Relaxed point defects in HfTa2C2 (Immm)

Each is one defect in a periodic cell, named by the atoms that it adds and removes. Nearby atoms may have rearranged, and its site needn't be the most stable one. Unless it was free, the lattice is the bulk crystal's, which may come from another functional.

One interstitial S atom (C30Hf15STa30), relaxed in r2SCAN with the lattice free:
76
Lattice="0 0 9.8888 -8.0355 -6.5233 -4.9444 8.0355 -6.5233 4.9444" pbc="T T T"
C -6.436 -6.53 -3.31
Ta -4.821 -6.53 -1.869
C -4.837 -8.715 -1.667
C -4.837 -4.344 -1.667
Hf -3.223 -8.785 -0.008
Hf -0.014 -8.706 -0.008
S -6.436 -6.53 -0.008
Hf -0.014 -4.353 -0.008
Hf -3.223 -4.274 -0.008
C -1.626 -8.704 1.634
C 1.6 -8.693 1.625
C -1.626 -4.355 1.634
C 1.6 -4.366 1.625
C -4.837 -8.715 1.652
C -4.837 -4.344 1.652
Ta -1.614 -10.875 1.812
Ta 1.6 -10.854 1.797
Ta -1.627 -6.53 1.812
Ta 1.6 -6.53 1.796
Ta -1.614 -2.184 1.812
Ta 1.6 -2.205 1.797
Ta -4.821 -6.53 1.853
Ta -3.222 -8.707 3.118
Ta -0.011 -8.682 3.098
Ta 3.211 -8.682 3.098
Ta -3.222 -4.352 3.118
Ta -0.011 -4.378 3.098
Ta 3.211 -4.378 3.098
C 0.001 -10.867 3.277
C -6.436 -6.53 3.295
C -3.197 -6.53 3.31
C -0.009 -6.53 3.277
C 3.209 -6.53 3.277
C 0.001 -2.192 3.277
Hf -1.613 -10.797 4.937
Hf 1.6 -10.579 4.937
Hf -4.823 -6.53 4.937
Hf -1.605 -6.53 4.937
Hf 1.6 -6.53 4.937
Hf 4.804 -6.53 4.937
Hf 8.022 -6.53 4.937
Hf 1.6 -2.48 4.937
Hf -1.613 -2.262 4.937
C 0.001 -10.867 6.596
C -3.197 -6.53 6.564
C -0.009 -6.53 6.597
C 3.209 -6.53 6.597
C 6.396 -6.53 6.564
C 0.001 -2.192 6.596
Ta -3.222 -8.707 6.756
Ta -0.011 -8.682 6.776
Ta 3.211 -8.682 6.776
Ta -3.222 -4.352 6.756
Ta -0.011 -4.378 6.776
Ta 3.211 -4.378 6.776
Ta 8.021 -6.53 8.02
Ta -1.614 -10.875 8.062
Ta 1.6 -10.854 8.077
Ta -1.627 -6.53 8.062
Ta 1.6 -6.53 8.077
Ta 4.827 -6.53 8.062
Ta -1.614 -2.184 8.062
Ta 1.6 -2.205 8.077
C -1.626 -8.704 8.24
C 1.6 -8.693 8.249
C 4.825 -8.704 8.24
C -1.626 -4.355 8.24
C 1.6 -4.366 8.249
C 4.825 -4.355 8.24
Hf 3.213 -8.706 9.881
Hf 3.213 -4.353 9.881
C 4.825 -8.704 11.522
C 4.825 -4.355 11.522
Ta 4.827 -6.53 11.701
Ta 8.021 -6.53 11.742
C 6.396 -6.53 13.198
